Relaxed point defects in AgAlO2 (Pna21)

Each is one defect in a periodic cell, named by the atoms that it adds and removes. Nearby atoms may have rearranged, and its site needn't be the most stable one. Unless it was free, the lattice is the bulk crystal's, which may come from another functional.

One interstitial Ag atom (Ag17Al16O32, charge +3), loosely relaxed in r2SCAN:
65
Lattice="-5.3963 -6.9701 5.4162 5.3963 -6.9701 5.4162 -5.3963 6.9701 5.4162" pbc="T T T"
O 0.63 -2.336 2.395
O -2.036 -1.176 2.419
Al -0.325 -0.885 2.733
O 2.475 -3.216 4.417
O -2.834 -3.08 4.429
O -0.121 -0.468 4.422
O 2.086 -5.945 5.023
O -0.555 -4.706 5.026
O -3.299 1.141 5.145
O -3.266 -5.824 5.158
Al -4.98 -6.228 5.413
Al 0.377 -6.155 5.374
Al 3.062 -4.565 5.424
Ag 0.282 -2.522 5.361
Ag -2.39 -0.996 5.359
Al -5.01 0.862 5.436
Al -2.343 2.586 5.424
Ag -5.063 4.404 5.447
Al -2.22 -4.396 5.454
Ag -4.831 -3.233 5.879
O -5.168 -6.555 7.119
O 0.153 -6.475 7.081
O 2.914 -4.122 7.116
O -2.445 -3.989 7.146
O -5.311 0.43 7.112
O -2.515 2.95 7.133
O 0.69 -9.274 7.739
O 0.725 -2.322 7.671
O -1.938 -1.198 7.687
O -4.6 -2.26 7.8
O -7.342 -1.421 7.807
O -2.019 -8.262 7.851
Al -0.281 -7.847 8.031
Al -3.084 -9.673 8.117
Al 2.374 -9.564 8.149
Ag -2.945 -6.076 8.119
Ag -0.219 -4.431 8.123
Al -2.904 -2.6 8.125
Al -0.246 -0.893 8.073
Ag -3.01 0.842 8.072
Ag -5.657 2.5 8.096
Ag 2.32 -6.082 8.212
Ag -5.694 -4.557 8.197
Al -5.682 -0.928 8.153
O -0.004 -7.422 9.744
O -8.311 -3.075 9.834
O -2.763 -2.956 9.822
O -0.041 -0.571 9.785
O -5.602 -0.534 9.846
Ag -1.429 -8.802 10.252
O -0.634 -11.821 10.404
O -3.351 -5.682 10.453
O -6.044 -4.664 10.474
O -0.608 -4.716 10.467
Al -5.065 -6.067 10.813
Al -2.275 -4.296 10.801
Ag -5.004 -2.564 10.794
Ag -7.734 -1.053 10.866
Ag -2.282 -0.994 10.892
Ag -2.674 -7.109 11.828
O -5.114 -6.472 12.531
O -2.458 -3.9 12.51
Al -3.03 -9.748 13.527
Ag -5.775 -4.355 13.467
Ag -3.237 -5.471 13.831
